Relaxed structures: amorphous In57Hf25Al18 oxide

A learned potential made each cell by melting and quenching, and DFT then relaxed it at 0 K.

A cell of the glass, with its volume free (Al7Hf9In21O60), relaxed in r2SCAN+rVV10:
97
Lattice="10.7723 0 0 0 10.7723 0 0 0 10.7723" pbc="T T T"
O 8.54 2.345 0.022
Hf 2.681 10.633 0.079
In 1.989 3.252 0.239
In 9.79 4.286 0.238
O 7.648 8.377 0.248
O 5.472 4.71 0.63
O 7.921 4.932 0.705
O 10.492 8.005 0.661
Al 1.043 6.654 0.836
O 2.633 5.335 0.989
Hf 5.717 9.169 0.968
O 0.158 2.67 1.17
In 7.34 1.344 1.417
O 3.27 2.079 1.352
Al 8.92 8.276 1.428
O 4.07 10.208 1.495
O 1.356 0.009 1.594
O 10.747 5.506 1.615
O 5.464 7.301 1.704
O 1.943 7.688 1.983
Hf 6.765 5.751 2.147
In 4.637 3.376 2.185
O 6.821 10.318 2.266
O 8.304 7.017 2.43
O 6.585 2.892 2.643
O 9.417 9.515 2.589
In 0.642 9.158 2.684
Al 10.529 2.323 2.857
O 8.932 1.516 2.988
In 2.908 0.763 3.097
In 3.106 6.434 3.092
O 4.863 5.232 3.239
In 9.778 5.792 3.477
O 9.876 3.734 3.701
O 7.635 5.099 3.85
O 1.119 1.812 3.864
In 8.139 10.358 4.046
O 3.736 2.684 4.074
Hf 7.947 3.099 4.228
O 1.615 5.554 4.346
O 1.783 9.831 4.273
O 4.357 0.101 4.589
O 4.092 7.572 4.551
O 10.178 7.411 4.679
O 7.155 1.284 4.991
In 2.256 3.768 5.179
In 5.249 5.828 5.241
O 7.356 8.94 5.403
In 5.176 1.852 5.481
Hf 3.423 9.284 5.483
O 9.575 0.046 5.638
In 0.736 0.609 5.609
O 6.318 3.719 5.586
In 0.841 6.832 6.082
O 8.825 3.118 6.206
O 3.798 4.757 6.303
In 8.648 7.514 6.351
O 6.777 6.349 6.468
O 1.167 2.638 6.576
O 9.286 5.441 6.624
O 2.396 0.073 6.703
O 2.334 8.051 6.709
Al 6.49 9.235 6.91
In 8.387 1.181 6.963
O 4.774 9 7.015
Hf 7.446 4.527 7.122
O 1.133 5.164 7.287
O 6.615 0.147 7.404
O 10.369 7.955 7.438
O 4.48 2.371 7.462
Hf 10.321 3.851 7.571
In 2.508 1.655 8.049
Al 4.246 4.298 7.953
O 7.556 8.501 8.1
O 10.008 1.843 8.155
O 7.064 2.542 8.283
In 3.419 8.224 8.458
O 5.859 4.728 8.582
O 3.523 6.048 8.738
Hf 5.699 1.141 8.942
O 8.672 4.409 8.901
Al 1.841 5.27 8.899
O 2.931 3.703 9.06
O 3.864 0.5 9.321
In 0.066 8.43 9.335
O 0.501 4.079 9.546
O 1.947 9.259 9.631
Al 7.827 9.356 9.58
O 9.445 10.082 9.678
O 1.186 6.618 9.843
O 1.493 1.363 9.925
In 10.19 1.22 10.116
Hf 6.95 3.783 10.055
O 6.527 10.435 10.137
O 4.582 8.275 10.184
O 5.885 2.185 10.697
In 4.297 6.274 10.736

A cell of the glass, with its volume free (Al6Hf10In22O62), relaxed in r2SCAN+rVV10:
100
Lattice="10.8878 0 0 0 10.8878 0 0 0 10.8878" pbc="T T T"
In 5.904 8.716 0.007
O 5.749 6.731 0.23
Hf 10.788 8.981 0.24
In 1.31 2.45 0.585
O 4.686 1.155 0.754
Hf 3.187 10.501 0.855
O 0.679 4.403 1.153
In 9.237 0.681 1.327
O 0.19 7.236 1.327
Al 2.411 5.06 1.518
In 9.112 6.319 1.46
O 7.595 1.945 1.562
O 7.315 5.024 1.599
O 4.973 9.815 1.773
O 2.157 1.013 1.93
O 10.694 10.095 1.902
O 2.909 3.405 1.956
Hf 6.176 0.561 2.149
O 2.589 9.12 2.197
O 7.802 10.166 2.248
O 10.54 2.06 2.29
In 5.703 6.064 2.34
O 3.708 5.867 2.433
In 7.574 3.378 3.087
O 9.301 4.722 3.09
In 1.189 7.748 3.085
Hf 0.188 3.83 3.18
O 1.417 5.538 3.213
O 8.712 7.431 3.151
O 5.812 7.887 3.345
In 0.853 0.182 3.437
O 5.44 2.104 3.364
Hf 3.367 2.307 3.567
Hf 4.214 9.156 3.665
Hf 7.542 8.914 3.883
O 3.067 0.149 4.109
O 5.965 10.476 4.075
O 1.516 2.656 4.246
O 6.668 4.972 4.171
Al 2.942 5.651 4.152
O 3.08 7.485 4.228
O 0.747 9.18 4.426
O 3.919 4.185 4.511
O 7.94 1.896 4.667
In 8.827 5.96 4.801
O 10.642 0.747 5.128
O 8.796 9.771 5.172
O 10.486 4.266 5.288
In 5.924 1.496 5.445
Al 5.389 4.67 5.39
O 7.618 7.451 5.63
O 4.309 9.093 5.748
O 2.093 5.898 5.827
O 10.44 6.762 5.91
Hf 8.8 0.694 6.035
O 3.902 1.759 5.987
O 4.927 6.255 6.036
In 0.495 2.408 6.099
In 10.568 8.802 6.141
In 2.975 10.728 6.262
O 6.167 3.468 6.394
Hf 3.258 7.434 6.357
Al 0.542 5.279 6.547
O 6.972 0.457 6.981
O 1.803 8.869 7.021
O 1.439 3.791 7.227
In 6.413 7.166 7.226
O 1.59 1.011 7.418
O 9.705 1.956 7.445
O 9.759 10.042 7.68
In 3.049 2.656 7.882
Al 5.976 3.663 8.149
O 4.252 4.301 8.109
O 10.618 5.336 8.21
O 3.761 10.417 8.205
O 3.605 7.309 8.369
In 5.71 0.046 8.589
O 6.359 5.593 8.567
O 6.531 8.717 8.569
In 0.069 0.658 8.817
In 9.571 3.623 8.843
O 5.226 2.067 8.88
O 7.551 3.372 9.041
Hf 2.527 8.945 9.01
In 8.375 9.461 9.221
O 0.843 7.905 9.632
In 4.269 5.722 9.65
O 2.812 2.346 10.021
O 10.7 2.321 10.044
In 0.474 5.864 10.125
O 9.714 10.665 10.331
In 7.145 4.907 10.44
O 1.549 10.307 10.351
O 6.803 10.52 10.393
Al 4.512 2.492 10.497
O 3.897 9.057 10.452
O 9.313 5.235 10.56
O 2.487 5.673 10.732
O 5.171 4.081 10.793
O 8.954 8.14 10.783

A cell of the glass, with its volume free (Al7Hf9In21O60), relaxed in r2SCAN+rVV10:
97
Lattice="10.7871 0 0 0 10.7871 0 0 0 10.7871" pbc="T T T"
O 0.068 10.588 0.021
In 4.079 6.539 0.073
Hf 4.88 10.033 0.214
O 2.237 7.279 0.258
In 9.82 3.542 0.517
In 6.731 2.438 0.629
O 1.358 3.961 0.706
O 10.47 8.072 0.733
In 3.48 3.524 0.799
In 8.986 0.042 0.869
O 8.07 7.268 0.949
O 5.357 8.2 1.021
O 10.044 5.54 1.336
O 2.396 1.674 1.703
In 1.35 5.937 1.678
O 5.037 2.694 1.78
O 7.858 3.809 1.845
O 3.55 5.408 1.886
O 7.508 0.993 2.127
O 10.111 2.183 2.106
O 5.126 10.492 2.166
In 8.025 5.79 2.394
Al 10.173 8.239 2.45
Al 5.612 8.114 2.78
O 9.826 9.933 2.839
O 6.055 6.343 2.928
In 4.036 1.32 3.01
In 1.11 2.819 2.995
O 0.941 7.62 3.104
Al 4.376 5.932 3.336
Al 6.683 0.025 3.371
In 8.484 2.641 3.52
O 1.236 4.82 3.547
O 4.014 7.699 3.479
O 9.123 7.255 3.591
O 6.843 9.07 3.594
O 2.857 2.505 4.179
O 5.408 0.667 4.476
O 9.12 4.47 4.494
In 10.731 6.112 4.514
O 0.01 1.947 4.644
In 2.405 8.394 4.612
Hf 10.224 10.759 4.649
O 8.063 0.711 4.674
O 6.785 3.239 4.891
O 4.26 5.103 4.852
O 1.438 10.245 4.978
In 7.94 8.243 5.215
O 6.541 6.837 5.589
In 3.052 3.665 5.838
O 1.432 7.025 5.76
O 9.736 9.109 5.796
Hf 6.016 4.94 5.918
Hf 6.304 1.608 5.977
Al 9.1 4.506 6.283
O 3.696 8.877 6.283
Al 0.421 2.12 6.352
O 9.785 6.1 6.456
O 4.985 3.186 6.732
O 10.338 0.669 6.791
O 2.089 1.953 6.846
In 2.867 10.727 6.825
O 6.957 9.287 6.918
O 10.07 3.262 7.051
O 7.6 4.489 7.17
In 5.322 7.938 7.167
O 4.878 0.603 7.335
O 1.93 4.613 7.306
In 0.743 6.409 7.553
O 7.352 1.412 7.705
O 5.387 5.877 7.686
Hf 10.354 9.606 7.68
O 1.459 9.997 8.245
In 9.252 1.874 8.527
In 4.804 2.259 8.675
Hf 6.928 10.348 8.66
O 10.651 7.933 8.827
O 8.951 10.406 8.768
Hf 6.933 5.223 9.019
Hf 1.669 4.001 9.229
O 7.898 7.183 9.166
O 5.474 8.829 9.256
O 0.385 5.521 9.434
O 0.246 2.489 9.576
O 2.997 2.318 9.697
O 6.046 3.536 9.728
O 3.382 4.824 9.88
O 8.676 4.758 9.941
O 5.702 0.806 10.01
Hf 9.541 6.667 10.297
In 1.245 8.906 10.313
O 8.547 1.853 10.505
O 5.983 6.225 10.462
In 1.596 1.096 10.646
Al 6.838 7.855 10.582
O 7.32 9.68 10.688
O 2.953 10.165 10.698

A cell of the glass, with its volume free (Al7Hf9In21O60), relaxed in r2SCAN+rVV10:
97
Lattice="10.7774 0 0 0 10.7774 0 0 0 10.7774" pbc="T T T"
Al 4.86 0.55 0.139
O 5.19 2.316 0.14
O 2.307 3.932 0.216
O 1.221 1.178 0.363
In 10.311 10.596 0.459
O 7.147 4.296 0.574
O 10.477 4.012 0.733
O 6.392 0.035 0.842
In 7.338 2.107 0.827
O 10.156 6.61 0.947
O 7.198 7.167 0.861
In 2.862 8.718 1.146
O 3.594 10.704 1.097
O 9.036 9.155 1.213
O 9.223 1.489 1.306
In 4.159 3.965 1.275
Hf 1.085 5.393 1.429
Al 6.783 5.629 1.643
O 1.165 9.957 1.98
Hf 2.16 1.055 2.201
O 1.876 7.241 2.243
Hf 8.855 7.497 2.268
O 4.49 8.293 2.425
In 9.897 3.095 2.514
O 5.311 5.271 2.495
O 3.796 2.297 2.583
In 5.992 9.702 2.567
O 2.671 4.85 2.712
O 7.963 5.788 2.947
O 0.067 4.916 3.22
O 0.898 2.207 3.263
O 8.02 3.022 3.42
In 3.824 6.561 3.413
O 7.405 8.544 3.445
In 0.993 8.685 3.585
O 6.083 0.64 3.796
O 3.071 0.239 3.917
O 9.961 7.825 4.02
Hf 4.459 1.716 4.414
In 1.599 4.031 4.411
In 7.474 4.697 4.623
O 9.063 0.167 4.693
O 2.643 8.221 4.848
In 7.569 1.624 4.9
O 0.818 10.233 5.028
O 5.871 3.122 5.198
In 8.269 9.142 5.2
O 3.708 5.74 5.302
O 3.205 3.049 5.47
In 10.235 6.583 5.724
Hf 2.742 10.111 5.715
O 9.082 4.856 5.932
O 6.296 5.841 5.913
Hf 10.584 0.825 6.022
O 0.76 2.663 6.047
O 4.462 0.387 6.06
O 1.081 5.382 6.053
O 6.396 8.701 6.411
O 8.891 2.048 6.461
Hf 4.756 4.435 6.486
O 8.655 7.619 6.524
In 2.482 6.953 6.623
Al 7.026 7.072 6.933
Al 2.304 2.543 7.094
O 0.662 7.957 7.092
O 1.91 0.692 7.185
In 10.345 3.918 7.3
O 3.522 9.029 7.34
O 9.729 10.281 7.312
O 6.693 0.76 7.551
Hf 5.417 9.986 7.554
O 3.898 2.97 7.773
O 6.177 4.094 7.93
O 3.592 5.847 8.019
Al 10.449 8.904 8.23
Hf 8.573 1.08 8.361
O 1.617 3.758 8.387
O 10.3 2.096 8.551
O 6.813 6.631 8.642
In 5.55 2.291 8.736
O 9.587 5.053 8.976
In 2.527 10.14 8.994
O 4.388 0.405 9.187
In 7.56 4.721 9.327
O 9.518 7.808 9.259
O 5.958 8.989 9.253
In 4.852 7.113 9.425
O 7.61 2.444 9.511
Al 2.653 5.005 9.459
O 0.628 9.715 9.507
O 8.68 10.51 9.76
Al 10.319 6.385 9.939
O 1.275 6.05 10.045
O 3.272 8.403 9.982
In 0.642 2.857 10.121
In 7.79 8.672 10.23
O 4.193 5.452 10.463

A cell of the glass, with its volume free (Al7Hf10In21O62), relaxed in r2SCAN+rVV10:
100
Lattice="10.848 0 0 0 10.848 0 0 0 10.848" pbc="T T T"
O 0.425 0.012 0.006
O 7.474 6.383 0.01
Al 9.239 5.915 0.1
O 9.538 2.366 0.274
O 0.215 5.489 0.255
O 6.853 3.699 0.64
Al 6.193 5.347 0.591
O 6.283 9.029 0.681
O 3.174 0.227 0.782
O 5.867 0.578 0.777
Hf 10.416 9.102 0.805
Al 4.742 9.994 0.921
O 4.139 3.135 1.008
O 1.058 2.905 1.067
Hf 2.668 8.093 1.691
O 8.762 8.333 1.697
Hf 7.634 10.238 1.734
O 9.067 5.418 1.839
O 2.766 6.224 1.827
In 10.486 1.464 1.903
In 2.755 2.092 2.143
In 5.87 2.361 2.065
O 5.981 5.876 2.246
O 0.92 8.82 2.326
In 0.1 4.622 2.416
O 4.183 9.268 2.431
O 9.691 10.464 2.389
O 7.65 1.264 2.49
In 7.805 6.881 2.685
O 1.324 0.965 3.184
O 4.378 1.691 3.434
O 6.912 9.051 3.415
O 10.029 2.881 3.452
O 1.853 3.703 3.512
O 0.434 6.183 3.722
O 6.555 3.447 3.843
Al 5.974 5.098 3.824
In 2.594 5.681 3.862
In 0.862 9.977 4.023
In 8.219 2.291 4.301
O 2.959 7.827 4.269
In 4.891 8.877 4.292
O 4.39 4.808 4.411
O 7.145 6.188 4.567
In 0.791 2.411 4.908
In 8.356 9.524 4.86
O 10.233 8.74 5.144
O 7.634 0.501 5.215
In 4.481 2.828 5.16
O 10.803 0.51 5.469
In 10.758 6.624 5.628
O 2.024 9.7 5.859
O 4.754 10.35 5.861
O 1.995 5.974 5.984
O 4.879 7.561 6.097
O 2.614 2.308 6.194
O 8.7 2.772 6.307
O 0.366 3.924 6.298
O 7.375 8.583 6.418
Hf 2.809 7.808 6.462
In 7.113 6.506 6.651
O 5.76 2.245 6.757
O 9.207 5.996 6.754
Hf 0.075 9.961 6.924
In 3.099 0.411 6.973
O 4.132 4.401 7.099
In 7.611 1.148 7.171
O 0.678 7.982 7.337
Hf 5.638 9.212 7.286
Hf 2.155 4.437 7.387
Hf 9.483 4.118 7.537
O 7.077 4.7 7.626
Al 5.62 3.735 7.713
O 9.26 10.608 7.806
O 3.666 8.89 8.048
O 1.296 10.741 8.28
O 2.687 6.446 8.355
O 6.481 10.587 8.426
O 0.4 5.07 8.457
O 10.522 2.547 8.633
O 6.197 7.647 8.627
O 3.716 0.582 8.978
O 7.703 1.981 9.218
In 0.741 6.96 9.235
O 5.165 3.164 9.306
In 4.282 7.221 9.422
O 2.383 3.762 9.454
In 9.701 0.81 9.552
In 5.619 1.2 9.623
O 9.072 4.517 9.735
Hf 2.331 10.285 10.018
Hf 0.414 3.684 10.145
In 7.591 8.335 10.056
O 9.696 7.574 10.164
Al 3.928 3.899 10.311
Al 8.129 3.182 10.439
O 4.713 5.503 10.486
O 1.361 8.402 10.685
O 8.68 10.136 10.732
O 3.776 8.773 10.776

A cell of the glass, with its volume free (Al7Hf9In23O63), relaxed in r2SCAN+rVV10:
102
Lattice="10.9439 0 0 0 10.9439 0 0 0 10.9439" pbc="T T T"
O 5.29 3.391 0.05
O 6.279 6.175 0.049
Al 8.614 1.824 0.112
O 0.033 3.951 0.211
O 2.941 5.231 0.212
O 0.368 6.795 0.173
O 8.037 3.483 0.399
O 2.413 8.829 0.412
O 7.039 1.129 0.45
O 10.838 9.999 0.752
O 8.544 7.786 0.965
In 1.887 10.797 1.016
O 9.867 1.655 1.3
In 4.665 5.247 1.272
Al 6.49 2.734 1.418
In 1.474 4.928 1.597
In 7.518 6.155 1.72
O 9.491 5.433 1.879
In 10.36 7.492 1.945
O 5.122 1.865 2.234
O 4.622 7.114 2.193
Hf 9.56 3.461 2.328
O 6.267 4.48 2.434
In 2.792 8.008 2.412
In 9.965 10.889 2.528
O 1.211 6.707 2.72
O 7.766 2.531 2.762
O 3.288 10.063 2.786
In 5.33 10.871 2.84
O 0.611 3.535 2.86
O 1.221 0.491 2.985
O 3.341 4.431 3.072
O 9.707 8.919 3.301
O 6.365 9.206 3.287
O 7.419 6.78 3.718
O 8.115 10.938 3.657
Al 0.776 2.062 3.753
O 10.037 1.735 3.927
In 4.311 2.737 3.958
Al 8.054 9.152 3.953
In 5.388 7.6 4.103
Al 2.632 0.141 4.288
O 9.009 4.111 4.394
Hf 7.104 4.838 4.457
O 3.217 7.561 4.51
O 4.335 0.702 4.563
Hf 8.081 1.755 4.65
O 2.04 1.871 4.906
O 6.319 2.983 4.935
In 3.26 5.439 4.922
O 5.369 5.74 5.174
O 8.031 8.871 5.669
O 2.198 10.19 5.76
O 3.901 3.553 5.915
O 6.882 0.728 6.101
O 0.738 4.501 6.229
O 5.252 8.239 6.213
O 9.046 2.387 6.38
O 7.693 5.163 6.408
Hf 9.596 4.352 6.515
In 3.08 8.259 6.537
O 10.089 6.405 6.636
In 5.436 2.211 6.837
In 2.11 2.982 6.821
O 2.711 6.111 6.817
Al 0.887 6.223 7.041
In 6.522 9.73 6.965
In 6.203 6.484 7.094
In 9.475 8.326 7.106
O 1.04 8.069 7.359
Hf 2.191 10.9 7.64
O 3.7 1.417 7.816
O 0.934 1.533 7.804
O 9.448 10.358 7.754
In 8.231 1.231 7.893
O 3.767 9.692 8.008
O 7.343 7.997 8.078
O 6.789 2.801 8.34
O 10.062 3.976 8.51
O 5.246 5.304 8.458
O 6.541 0.063 8.611
O 0.891 5.96 8.827
O 2.522 3.499 8.913
In 3.24 5.418 9.028
O 3.113 7.453 9.213
O 1.164 10.016 9.223
O 9.948 8.167 9.321
O 9.555 1.365 9.641
In 0.576 2.583 9.609
O 8.338 5.903 9.566
Hf 1.187 7.934 9.617
In 6.753 4.421 9.689
Hf 10.018 10.217 9.724
In 3.917 2.046 9.997
Hf 10.212 5.417 9.969
In 4.066 9.126 10.011
Hf 7.649 7.863 10.132
O 8.183 9.939 10.379
Al 6.462 10.703 10.366
O 5.983 8.93 10.587
O 4.621 0.16 10.686
O 2.027 1.542 10.82
